Relaxed structures: Fm-3m KF(100) on P21/c Ca3WO6(010)

6 cells of KF(100) on 2 of Ca3WO6(010), with [001] along [100]; the film is strained by +4.6% and +0.6% in the plane and −0.7% along its normal. The learned potential PET-MAD placed the film on the substrate, for up to three pairs of terminations. DFT then relaxed up to 6 Å on each side of the interface, with the rest of the substrate held and the rest of the film rigid, and the same atoms of each slab alone.

The interface (42 Ca, 42 F, 42 K, 84 O and 14 W atoms), relaxed in r2SCAN+rVV10:
224
Lattice="5.5181 0 0 -0.098 15.9341 0 0 0 50.4" pbc="T T F"
O 0.606 3.938 6.513
O 0.557 11.905 6.513
O 1.23 0.203 6.6
O 1.181 8.17 6.6
O 3.312 1.771 7.05
O 3.263 9.738 7.05
Ca 2.671 3.963 7.19
Ca 0.148 5.954 7.236
Ca 2.622 11.93 7.19
Ca 0.099 13.921 7.236
Ca -0.004 2.08 7.501
Ca -0.053 10.047 7.501
W 2.682 0.155 7.699
O 2.415 6.21 7.678
W 2.633 8.122 7.699
O 2.366 14.177 7.678
O 4.418 7.691 8.226
O 4.369 15.658 8.226
O 4.513 4.571 8.79
O 4.464 12.538 8.79
O 1.937 0.573 9.28
O 1.608 3.686 9.307
O 1.888 8.54 9.28
O 1.559 11.653 9.307
O 4.903 2.21 9.93
O 4.854 10.177 9.93
Ca 2.814 5.79 10.025
Ca 2.765 13.758 10.025
Ca 5.451 0.039 10.32
W -0.005 3.988 10.277
Ca 5.402 8.006 10.32
W -0.054 11.956 10.277
O 0.58 5.817 10.595
O 0.531 13.784 10.595
Ca 2.705 2.197 10.746
Ca 2.656 10.164 10.746
O 3.951 4.345 11.386
O 3.902 12.312 11.386
O 3.631 7.401 11.625
O 3.582 15.368 11.625
O 0.896 3.417 11.927
O 0.847 11.384 11.927
O 1.186 0.404 12.213
O 1.137 8.371 12.213
O 3.387 1.795 12.917
Ca 5.389 6.024 12.881
O 3.338 9.762 12.917
Ca 5.34 13.991 12.881
W 2.759 0 13.228
Ca 2.735 3.984 13.228
W 2.71 7.967 13.228
Ca 2.686 11.95 13.228
O 2.082 6.172 13.54
O 2.033 14.139 13.54
Ca 0.08 1.944 13.576
Ca 0.031 9.911 13.576
O 4.283 7.563 14.244
O 4.234 15.53 14.244
O 4.573 4.55 14.53
O 4.524 12.517 14.53
O 1.838 0.566 14.832
O 1.789 8.534 14.832
O 1.548 3.579 15.118
O 1.499 11.546 15.118
O 4.866 2.189 15.823
Ca 2.815 5.927 15.786
O 4.817 10.156 15.823
Ca 2.766 13.894 15.786
Ca 0 0 16.134
W -0.025 3.984 16.134
Ca -0.049 7.967 16.134
W -0.074 11.95 16.134
O 0.604 5.778 16.445
O 0.555 13.745 16.445
Ca 2.654 2.04 16.482
Ca 2.605 10.007 16.482
O 3.921 4.388 17.15
O 3.872 12.355 17.15
O 3.631 7.401 17.436
O 3.582 15.368 17.436
O 0.896 3.417 17.738
O 0.847 11.384 17.738
O 1.186 0.404 18.024
O 1.137 8.371 18.024
O 3.387 1.795 18.729
Ca 5.389 6.024 18.692
O 3.338 9.762 18.729
Ca 5.34 13.991 18.692
W 2.759 0 19.04
Ca 2.735 3.984 19.04
W 2.71 7.967 19.04
Ca 2.686 11.95 19.04
Ca 0.08 1.944 19.387
O 2.082 6.172 19.351
Ca 0.031 9.911 19.387
O 2.033 14.139 19.351
O 4.283 7.563 20.056
O 4.234 15.53 20.056
O 4.573 4.55 20.342
O 4.524 12.517 20.342
O 1.839 0.611 20.64
O 1.806 8.546 20.647
O 1.53 3.643 20.885
O 1.479 11.56 20.906
Ca 2.773 5.841 21.511
Ca 2.731 13.684 21.542
O 4.907 2.171 21.653
O 4.807 10.114 21.653
W 5.473 3.989 21.946
Ca 0.01 7.965 21.924
W 5.423 11.914 22.025
Ca -0.007 15.889 21.951
Ca 2.667 2.192 22.209
O 0.582 5.781 22.265
Ca 2.587 10.153 22.337
O 0.538 13.714 22.345
O 3.877 4.356 22.947
O 3.819 12.21 22.994
O 3.566 7.385 23.068
O 3.596 15.224 23.062
O 0.926 3.458 23.5
O 0.913 11.332 23.49
O 1.098 8.367 23.89
O 1.168 0.323 24.039
O 3.265 1.764 24.383
Ca 5.334 5.786 24.527
W 2.763 7.792 24.634
W 2.849 15.833 24.572
Ca 0.018 13.913 24.716
Ca 2.657 3.966 25.033
O 2.994 9.659 24.992
Ca 5.4 2.162 25.14
Ca 5.441 9.924 25.243
O 1.944 6.277 25.293
O 2.198 14.247 25.346
Ca 2.842 11.968 25.406
O 4.269 7.563 25.668
O 4.277 15.815 25.732
O 4.983 12.064 25.758
O 4.649 4.197 25.871
F 1.552 2.698 26.565
F 0.396 9.301 27.449
F 2.738 11.709 27.74
K 0.209 6.553 27.754
K 3.071 9.029 27.926
K 3.223 14.514 27.971
K 0.577 0.898 28.175
K 3.307 3.779 28.163
K 0.164 11.895 28.173
F 2.876 6.422 28.342
F 0.467 14.382 28.336
F 3.476 1.201 28.401
F 3.105 9.147 30.647
F 0.292 6.436 30.679
K 0.341 9.081 30.699
K 3.02 11.78 30.662
K 3.23 1.093 30.83
F 0.496 1.214 30.789
K 0.424 3.814 30.842
F 3.183 3.807 30.789
K 3.08 6.475 30.785
F 0.274 11.688 30.793
K 0.355 14.41 30.816
F 3.13 14.368 30.761
K 0.402 1.136 33.386
F 3.161 1.136 33.386
F 0.385 3.792 33.386
K 3.144 3.792 33.386
K 0.369 6.448 33.386
F 3.128 6.448 33.386
F 0.353 9.103 33.386
K 3.112 9.103 33.386
K 0.336 11.759 33.386
F 3.095 11.759 33.386
F 0.32 14.415 33.386
K 3.079 14.415 33.386
F 0.402 1.136 36.005
K 3.161 1.136 36.005
K 0.385 3.792 36.005
F 3.144 3.792 36.005
F 0.369 6.448 36.005
K 3.128 6.448 36.005
K 0.353 9.103 36.005
F 3.112 9.103 36.005
F 0.336 11.759 36.005
K 3.095 11.759 36.005
K 0.32 14.415 36.005
F 3.079 14.415 36.005
K 0.402 1.136 38.625
F 3.161 1.136 38.625
F 0.385 3.792 38.625
K 3.144 3.792 38.625
K 0.369 6.448 38.625
F 3.128 6.448 38.625
F 0.353 9.103 38.625
K 3.112 9.103 38.625
K 0.336 11.759 38.625
F 3.095 11.759 38.625
F 0.32 14.415 38.625
K 3.079 14.415 38.625
K 3.171 1.144 41.249
K 0.396 3.8 41.249
K 3.138 6.455 41.249
K 0.363 9.111 41.249
K 3.106 11.767 41.249
K 0.33 14.422 41.249
F 0.397 1.139 41.26
F 3.139 3.795 41.26
F 0.364 6.451 41.26
F 3.107 9.107 41.26
F 0.331 11.762 41.26
F 3.074 14.418 41.26
K 0.401 1.136 43.871
F 3.159 1.134 43.851
F 0.383 3.79 43.851
K 3.144 3.792 43.871
K 0.369 6.447 43.871
F 3.126 6.446 43.851
F 0.351 9.101 43.851
K 3.111 9.103 43.871
K 0.336 11.759 43.871
F 3.094 11.757 43.851
F 0.318 14.413 43.851
K 3.079 14.414 43.871

The strained slab of Fm-3m KF(100) alone (42 F and 42 K atoms), relaxed in r2SCAN+rVV10:
84
Lattice="5.5181 0 0 -0.098 15.9341 0 0 0 28.8" pbc="T T F"
K 0.401 1.132 6.535
K 3.144 3.788 6.535
K 0.369 6.444 6.535
K 3.111 9.099 6.535
K 0.336 11.755 6.535
K 3.079 14.411 6.535
F 3.16 1.132 6.553
F 0.384 3.788 6.553
F 3.127 6.443 6.553
F 0.352 9.099 6.553
F 3.094 11.755 6.553
F 0.319 14.41 6.553
F 0.4 1.132 9.151
K 3.161 1.132 9.161
K 0.385 3.788 9.161
F 3.143 3.788 9.151
F 0.368 6.444 9.151
K 3.128 6.444 9.161
K 0.353 9.099 9.161
F 3.11 9.1 9.151
F 0.335 11.755 9.151
K 3.095 11.755 9.161
K 0.32 14.411 9.161
F 3.078 14.411 9.151
K 0.402 1.132 11.78
F 3.161 1.132 11.78
F 0.385 3.788 11.78
K 3.144 3.788 11.78
K 0.369 6.443 11.78
F 3.128 6.443 11.78
F 0.353 9.099 11.78
K 3.112 9.099 11.78
K 0.336 11.755 11.78
F 3.095 11.755 11.78
F 0.32 14.41 11.78
K 3.079 14.41 11.78
F 0.402 1.132 14.4
K 3.161 1.132 14.4
K 0.385 3.788 14.4
F 3.144 3.788 14.4
F 0.369 6.443 14.4
K 3.128 6.443 14.4
K 0.353 9.099 14.4
F 3.112 9.099 14.4
F 0.336 11.755 14.4
K 3.095 11.755 14.4
K 0.32 14.41 14.4
F 3.079 14.41 14.4
K 0.402 1.132 17.019
F 3.161 1.132 17.019
F 0.385 3.788 17.019
K 3.144 3.788 17.019
K 0.369 6.443 17.019
F 3.128 6.443 17.019
F 0.353 9.099 17.019
K 3.112 9.099 17.019
K 0.336 11.755 17.019
F 3.095 11.755 17.019
F 0.32 14.41 17.019
K 3.079 14.41 17.019
K 3.171 1.139 19.643
K 0.396 3.795 19.643
K 3.138 6.451 19.643
K 0.363 9.107 19.643
K 3.106 11.762 19.643
K 0.331 14.418 19.643
F 0.397 1.135 19.655
F 3.139 3.791 19.655
F 0.364 6.446 19.655
F 3.107 9.102 19.655
F 0.331 11.758 19.655
F 3.074 14.414 19.655
F 3.159 1.13 22.245
F 0.384 3.786 22.245
F 3.126 6.441 22.245
F 0.351 9.097 22.245
F 3.094 11.753 22.245
F 0.318 14.408 22.245
K 0.401 1.131 22.265
K 3.144 3.787 22.265
K 0.369 6.443 22.265
K 3.111 9.099 22.265
K 0.336 11.754 22.265
K 3.079 14.41 22.265

The interface (42 Ca, 42 F, 42 K, 84 O and 14 W atoms), relaxed in r2SCAN+rVV10:
224
Lattice="5.5181 0 0 -0.098 15.9341 0 0 0 51.2" pbc="T T F"
O 3.749 7.2 6.582
O 3.7 15.167 6.582
O 1.146 0.306 7.102
O 1.097 8.273 7.102
O 3.401 1.782 7.725
O 3.352 9.749 7.725
W 2.743 7.961 7.841
W 2.694 15.928 7.841
Ca -0.034 6.349 7.865
Ca -0.083 14.316 7.865
Ca 2.848 3.916 8.171
Ca 2.799 11.883 8.171
O 2.144 6.034 8.275
O 2.095 14.001 8.275
Ca 0.05 1.694 8.562
Ca 0.001 9.661 8.562
O 4.71 4.478 9.188
O 4.231 7.63 9.158
O 4.661 12.444 9.188
O 4.182 15.597 9.158
O 1.778 0.382 9.672
O 1.729 8.348 9.672
O 1.512 3.42 9.852
O 1.463 11.386 9.852
Ca 2.775 6.134 10.495
Ca 2.726 14.101 10.495
O 4.821 2.172 10.691
O 4.772 10.14 10.691
W 5.488 3.963 10.925
W 5.439 11.93 10.925
Ca 5.458 7.935 10.992
Ca 5.409 15.902 10.992
Ca 2.615 1.905 11.229
O 0.619 5.74 11.209
Ca 2.566 9.872 11.229
O 0.57 13.707 11.209
O 3.917 4.434 11.86
O 3.868 12.401 11.86
O 3.631 7.401 12.225
O 3.582 15.368 12.225
O 0.896 3.417 12.527
O 0.847 11.384 12.527
O 1.186 0.404 12.813
O 1.137 8.371 12.813
O 3.387 1.795 13.518
Ca 5.389 6.024 13.481
O 3.338 9.762 13.518
Ca 5.34 13.991 13.481
W 2.759 0 13.829
Ca 2.735 3.984 13.829
W 2.71 7.967 13.829
Ca 2.686 11.95 13.829
O 2.082 6.172 14.14
O 2.033 14.139 14.14
Ca 0.08 1.944 14.176
Ca 0.031 9.911 14.176
O 4.283 7.563 14.844
O 4.234 15.53 14.844
O 4.573 4.55 15.131
O 4.524 12.517 15.131
O 1.838 0.566 15.432
O 1.789 8.534 15.432
O 1.548 3.579 15.719
O 1.499 11.546 15.719
O 4.866 2.189 16.423
Ca 2.815 5.927 16.387
O 4.817 10.156 16.423
Ca 2.766 13.894 16.387
Ca 0 0 16.734
W -0.025 3.984 16.734
Ca -0.049 7.967 16.734
W -0.074 11.95 16.734
O 0.604 5.778 17.046
O 0.555 13.745 17.046
Ca 2.654 2.04 17.082
Ca 2.605 10.007 17.082
O 3.921 4.388 17.75
O 3.872 12.355 17.75
O 3.631 7.401 18.036
O 3.582 15.368 18.036
O 0.896 3.417 18.338
O 0.847 11.384 18.338
O 1.186 0.404 18.624
O 1.137 8.371 18.624
O 3.387 1.795 19.329
Ca 5.389 6.024 19.292
O 3.338 9.762 19.329
Ca 5.34 13.991 19.292
W 2.759 0 19.64
Ca 2.735 3.984 19.64
W 2.71 7.967 19.64
Ca 2.686 11.95 19.64
Ca 0.08 1.944 19.988
O 2.082 6.172 19.951
Ca 0.031 9.911 19.988
O 2.033 14.139 19.951
O 4.283 7.563 20.656
O 4.234 15.53 20.656
O 4.573 4.55 20.942
O 4.524 12.517 20.942
O 1.853 0.596 21.23
O 1.763 8.539 21.201
O 1.493 11.499 21.488
O 1.579 3.571 21.611
Ca 2.828 5.935 22.213
O 4.819 10.179 22.248
Ca 2.838 13.964 22.227
O 4.86 2.217 22.268
Ca 5.447 7.987 22.445
Ca 0.049 0.006 22.518
W -0.034 11.961 22.515
W -0.004 3.984 22.567
O 0.613 5.796 22.782
Ca 2.591 9.919 22.849
O 0.621 13.749 22.788
Ca 2.678 1.949 23.023
O 3.959 12.426 23.601
O 3.99 4.477 23.682
O 3.6 7.454 23.782
O 3.708 15.419 23.847
O 0.93 11.418 24.118
O 0.896 3.441 24.232
O 1.335 0.302 24.348
O 1.106 8.344 24.263
Ca 5.34 6.301 24.859
O 3.316 9.795 24.982
Ca -0.054 14.01 25.014
O 3.411 1.85 25.27
Ca 2.774 11.899 25.398
Ca 2.701 4.092 25.506
W 2.627 7.996 25.484
Ca 5.453 9.798 25.482
W 2.76 15.855 25.56
Ca 0.127 1.665 25.745
O 1.899 6.263 25.772
O 2.159 14.047 25.816
O 4.225 7.655 26.379
O 4.395 15.546 26.436
F 4.86 12.105 26.49
O 1.679 8.893 26.779
O 1.843 0.548 26.921
F 3.344 4.559 27.606
F 0.266 2.704 27.834
K 0.366 5.441 28.183
K 3.328 13.452 28.315
K 3.16 2.18 28.472
K 3.168 8.084 28.835
K 0.467 10.235 28.839
K 0.362 0.066 28.854
F 3.13 10.862 28.957
F 0.293 7.742 29.231
F 3.257 15.702 29.301
K 0.427 2.571 31.526
F 3.183 2.602 31.452
F 0.435 5.133 31.527
K 3.193 5.218 31.512
F 3.152 7.846 31.546
F 0.411 10.586 31.49
K 3.172 10.567 31.503
F 0.375 15.85 31.539
K 0.411 7.823 31.641
K 0.393 13.197 31.623
F 3.16 13.193 31.581
K 3.107 15.841 31.671
F 0.448 2.561 34.18
K 3.207 2.561 34.18
K 0.431 5.217 34.18
F 3.19 5.217 34.18
F 0.415 7.872 34.18
K 3.174 7.872 34.18
K 0.399 10.528 34.18
F 3.158 10.528 34.18
F 0.382 13.184 34.18
K 3.141 13.184 34.18
K 0.366 15.839 34.18
F 3.125 15.839 34.18
K 0.448 2.561 36.799
F 3.207 2.561 36.799
F 0.431 5.217 36.799
K 3.19 5.217 36.799
K 0.415 7.872 36.799
F 3.174 7.872 36.799
F 0.399 10.528 36.799
K 3.158 10.528 36.799
K 0.382 13.184 36.799
F 3.141 13.184 36.799
F 0.366 15.839 36.799
K 3.125 15.839 36.799
F 0.448 2.561 39.419
K 3.207 2.561 39.419
K 0.431 5.217 39.419
F 3.19 5.217 39.419
F 0.415 7.872 39.419
K 3.174 7.872 39.419
K 0.399 10.528 39.419
F 3.158 10.528 39.419
F 0.382 13.184 39.419
K 3.141 13.184 39.419
K 0.366 15.839 39.419
F 3.125 15.839 39.419
K 0.458 2.568 42.043
K 3.201 5.224 42.043
K 0.425 7.88 42.043
K 3.168 10.536 42.043
K 0.393 13.191 42.043
K 3.135 15.847 42.043
F 3.202 2.564 42.054
F 0.426 5.22 42.054
F 3.169 7.875 42.054
F 0.394 10.531 42.054
F 3.136 13.187 42.054
F 0.361 15.842 42.054
F 0.446 2.559 44.645
F 3.188 5.215 44.645
F 0.413 7.87 44.645
F 3.156 10.526 44.645
F 0.38 13.182 44.645
F 3.123 15.837 44.645
K 3.206 2.561 44.665
K 0.431 5.216 44.665
K 3.174 7.872 44.665
K 0.398 10.528 44.665
K 3.141 13.183 44.665
K 0.366 15.839 44.665
